Relaxed structures: Fm-3m Cu(111) on Cmce BaB2Se6(001)

16 cells of Cu(111) on 2 of BaB2Se6(001), with [21-3] along [1-10]; the film is strained by +2.3% and −3.8% in the plane and +0.6% along its normal. The learned potential PET-MAD placed the film on the substrate, for up to three pairs of terminations. DFT then relaxed up to 6 Å on each side of the interface, with the rest of the substrate held and the rest of the film rigid, and the same atoms of each slab alone.

The interface (B16Ba8Cu96Se48), relaxed in r2SCAN+rVV10:
168
Lattice="6.8294 0 0 -1.8457 12.7171 0 0 0 44.8" pbc="T T F"
Se 4.135 3.942 7.086
Se -0.202 10.3 7.086
Se 0.425 3.172 7.445
Se 2.917 9.531 7.445
Se 3.715 0.757 7.451
Se -0.623 7.116 7.451
B 3.567 2.515 8.454
B 5.671 3.95 8.453
B -0.77 8.874 8.454
B 1.333 10.308 8.453
Ba 6.807 0.021 8.82
Ba 2.469 6.38 8.82
Se 1.799 2.913 9.374
Se 5.94 5.74 9.378
Se 4.29 9.272 9.374
Se 1.602 12.098 9.378
Se 4.979 2.708 9.981
Se 0.642 9.066 9.981
Se 2.931 5.715 12.212
Se -1.407 12.073 12.212
Se 1.148 2.506 12.676
Se -0.26 6.204 12.676
Se 3.64 8.864 12.676
Se 2.232 12.562 12.676
B 1.059 0.723 13.65
Ba 4.661 3.179 13.65
B 1.433 5.636 13.65
B 3.551 7.081 13.65
Ba 0.323 9.538 13.65
B 3.925 11.995 13.65
Se 2.752 0.155 14.625
Se 1.344 3.853 14.625
Se 5.244 6.513 14.625
Se 3.836 10.211 14.625
Se 6.39 0.644 15.089
Se 2.053 7.002 15.089
Se 4.221 3.823 17.361
Se -0.116 10.182 17.361
Se 3.512 0.673 17.826
Se 0.583 3.334 17.826
Se -0.825 7.032 17.826
Se 3.075 9.693 17.826
Ba 0 0 18.8
B 3.602 2.457 18.8
B 5.72 3.902 18.8
Ba 2.492 6.359 18.8
B -0.736 8.815 18.8
B 1.382 10.26 18.8
Se 1.909 3.025 19.774
Se 5.809 5.685 19.774
Se 4.4 9.383 19.774
Se 1.471 12.044 19.774
Se 5.1 2.535 20.238
Se 0.762 8.894 20.238
Se 0.39 0.551 22.428
Se 2.777 6.895 22.564
Ba 3.595 0.932 22.946
Se 4.384 10.158 22.937
Se 1.832 3.736 23.046
Ba -0.815 7.287 23.069
Se 5.436 3.957 23.447
Se 1.138 9.973 23.757
B 5.088 11.857 23.784
B 2.527 5.447 23.89
B 0.365 3.813 24.445
B 3.041 10.122 24.476
Se 3.447 12.046 25.136
Se -0.086 11.507 25.209
Se 4.098 4.912 25.277
Se 0.902 5.667 25.312
Se 0.44 2.156 25.64
Se 3.644 8.498 25.62
Cu -1.218 10.82 27.44
Cu 3.999 3.661 27.455
Cu 2.059 5.246 27.496
Cu 4.544 6.05 27.491
Cu 0.135 6.824 27.508
Cu 2.555 7.615 27.546
Cu 5.125 8.456 27.503
Cu 3.108 10.001 27.546
Cu 1.171 11.608 27.52
Cu 3.618 12.371 27.501
Cu 1.107 0.484 27.571
Cu 3.537 1.265 27.597
Cu 5.899 2.067 27.557
Cu 1.633 2.845 27.574
Cu -0.36 4.421 27.561
Cu 0.687 9.208 27.571
Cu 3.483 5.04 29.526
Cu 5.023 12.174 29.538
Cu 2.489 0.258 29.596
Cu 4.955 1.041 29.584
Cu 0.546 1.847 29.61
Cu 3.006 2.659 29.578
Cu 5.421 3.438 29.574
Cu 1.061 4.232 29.589
Cu 5.939 5.812 29.554
Cu 1.571 6.624 29.575
Cu 4.023 7.414 29.558
Cu -0.372 8.193 29.551
Cu 2.083 9.004 29.606
Cu 4.543 9.808 29.562
Cu 0.129 10.59 29.572
Cu 2.578 11.375 29.552
Cu 3.899 0.047 31.628
Cu 6.343 0.838 31.639
Cu 1.966 1.645 31.636
Cu 4.403 2.432 31.638
Cu 0.011 3.233 31.638
Cu 2.468 4.034 31.634
Cu 4.893 4.823 31.615
Cu 0.522 5.619 31.623
Cu 2.974 6.412 31.63
Cu 5.418 7.202 31.624
Cu 1.026 8.001 31.635
Cu 3.487 8.798 31.627
Cu -0.9 9.585 31.626
Cu 1.537 10.387 31.633
Cu 3.986 11.18 31.625
Cu -0.405 11.973 31.63
Cu 0.911 0.644 33.689
Cu 3.357 1.439 33.689
Cu 5.802 2.234 33.689
Cu 1.418 3.029 33.689
Cu 3.864 3.824 33.689
Cu -0.52 4.619 33.689
Cu 1.926 5.413 33.689
Cu 4.372 6.208 33.689
Cu -0.012 7.003 33.689
Cu 2.434 7.798 33.689
Cu 4.879 8.593 33.689
Cu 0.496 9.387 33.689
Cu 2.941 10.182 33.689
Cu -1.442 10.977 33.689
Cu 1.003 11.772 33.689
Cu 3.449 12.567 33.689
Cu 2.331 0.407 35.728
Cu 4.776 1.202 35.728
Cu 0.393 1.997 35.728
Cu 2.838 2.791 35.728
Cu 5.284 3.586 35.728
Cu 0.9 4.381 35.728
Cu 3.346 5.176 35.728
Cu 5.792 5.971 35.728
Cu 1.408 6.766 35.728
Cu 3.853 7.56 35.728
Cu -0.53 8.355 35.728
Cu 1.915 9.15 35.728
Cu 4.361 9.945 35.728
Cu -0.023 10.74 35.728
Cu 2.423 11.534 35.728
Cu 4.869 12.329 35.728
Cu 3.756 0.176 37.762
Cu 6.201 0.971 37.762
Cu 1.818 1.766 37.762
Cu 4.263 2.561 37.762
Cu -0.12 3.355 37.762
Cu 2.325 4.15 37.762
Cu 4.771 4.945 37.762
Cu 0.387 5.74 37.762
Cu 2.833 6.535 37.762
Cu 5.279 7.33 37.762
Cu 0.895 8.124 37.762
Cu 3.34 8.919 37.762
Cu -1.043 9.714 37.762
Cu 1.402 10.509 37.762
Cu 3.848 11.304 37.762
Cu -0.536 12.098 37.762

The strained slab of Fm-3m Cu(111) alone (Cu96), relaxed in r2SCAN+rVV10:
96
Lattice="6.8294 0 0 -1.8457 12.7171 0 0 0 24" pbc="T T F"
Cu 1.082 0.45 6.877
Cu 3.528 1.245 6.878
Cu 5.973 2.039 6.878
Cu 1.589 2.834 6.878
Cu 4.034 3.629 6.877
Cu -0.349 4.424 6.877
Cu 2.096 5.219 6.877
Cu 4.543 6.014 6.877
Cu 0.159 6.808 6.878
Cu 2.605 7.603 6.878
Cu 5.05 8.398 6.878
Cu 0.666 9.193 6.878
Cu 3.112 9.988 6.877
Cu -1.272 10.783 6.877
Cu 1.173 11.577 6.877
Cu 3.62 12.372 6.877
Cu 2.494 0.239 8.92
Cu 4.941 1.033 8.921
Cu 0.556 1.829 8.92
Cu 3.002 2.623 8.92
Cu 5.447 3.418 8.919
Cu 1.064 4.213 8.919
Cu 3.509 5.008 8.919
Cu 5.955 5.802 8.92
Cu 1.571 6.598 8.92
Cu 4.018 7.392 8.92
Cu -0.367 8.187 8.92
Cu 2.079 8.982 8.92
Cu 4.524 9.777 8.92
Cu 0.141 10.571 8.92
Cu 2.586 11.366 8.919
Cu 5.032 12.161 8.92
Cu 3.905 0.031 10.971
Cu 6.352 0.826 10.972
Cu 1.968 1.621 10.971
Cu 4.413 2.416 10.972
Cu 0.029 3.211 10.971
Cu 2.475 4.006 10.971
Cu 4.92 4.8 10.971
Cu 0.537 5.595 10.971
Cu 2.983 6.39 10.971
Cu 5.428 7.184 10.972
Cu 1.045 7.979 10.972
Cu 3.491 8.774 10.972
Cu -0.893 9.569 10.971
Cu 1.552 10.364 10.971
Cu 3.998 11.159 10.971
Cu -0.386 11.953 10.971
Cu 0.928 0.619 13.025
Cu 3.374 1.414 13.025
Cu 5.819 2.209 13.025
Cu 1.436 3.004 13.025
Cu 3.881 3.799 13.025
Cu -0.502 4.593 13.025
Cu 1.943 5.388 13.025
Cu 4.389 6.183 13.025
Cu 0.005 6.978 13.025
Cu 2.451 7.773 13.025
Cu 4.897 8.568 13.025
Cu 0.513 9.362 13.025
Cu 2.959 10.157 13.025
Cu -1.425 10.952 13.025
Cu 1.021 11.747 13.025
Cu 3.466 12.542 13.025
Cu 2.348 0.382 15.063
Cu 4.794 1.177 15.063
Cu 0.41 1.972 15.063
Cu 2.856 2.766 15.063
Cu 5.301 3.561 15.063
Cu 0.918 4.356 15.063
Cu 3.363 5.151 15.063
Cu 5.809 5.946 15.063
Cu 1.425 6.74 15.063
Cu 3.871 7.535 15.063
Cu -0.513 8.33 15.063
Cu 1.933 9.125 15.063
Cu 4.378 9.92 15.063
Cu -0.005 10.715 15.063
Cu 2.441 11.509 15.063
Cu 4.886 12.304 15.063
Cu 3.773 0.151 17.097
Cu 6.219 0.946 17.097
Cu 1.835 1.741 17.097
Cu 4.281 2.536 17.097
Cu -0.103 3.33 17.097
Cu 2.343 4.125 17.097
Cu 4.788 4.92 17.097
Cu 0.405 5.715 17.097
Cu 2.85 6.51 17.097
Cu 5.296 7.304 17.097
Cu 0.912 8.099 17.097
Cu 3.358 8.894 17.097
Cu -1.026 9.689 17.097
Cu 1.42 10.484 17.097
Cu 3.865 11.279 17.097
Cu -0.518 12.073 17.097
